Relaxed crystal structures

LuIrSi (Pnma), relaxed in PBE:
{"group": "Pnma", "cell": {"a": 6.694, "b": 4.162, "c": 7.438}, "sites": [["Lu", "4c", 0.0073, 0.25, 0.6866], ["Ir", "4c", 0.1588, 0.25, 0.0646], ["Si", "4c", 0.7939, 0.25, 0.1143]]}

LuIrZn2 (Fm-3m), relaxed in PBE:
{"group": "Fm-3m", "cell": {"a": 6.406}, "sites": [["Lu", "4a", 0, 0, 0], ["Ir", "4b", 0.5, 0.5, 0.5], ["Zn", "8c", 0.25, 0.25, 0.25]]}

Lu2IrAl (Fm-3m), relaxed in PBE:
{"group": "Fm-3m", "cell": {"a": 6.873}, "sites": [["Al", "4a", 0, 0, 0], ["Ir", "4b", 0.5, 0.5, 0.5], ["Lu", "8c", 0.25, 0.25, 0.25]]}

LuIrAl (Pnma), relaxed in PBE:
{"group": "Pnma", "cell": {"a": 6.76, "b": 4.185, "c": 7.879}, "sites": [["Lu", "4c", 0.0327, 0.25, 0.677], ["Al", "4c", 0.1395, 0.25, 0.0594], ["Ir", "4c", 0.7657, 0.25, 0.1239]]}
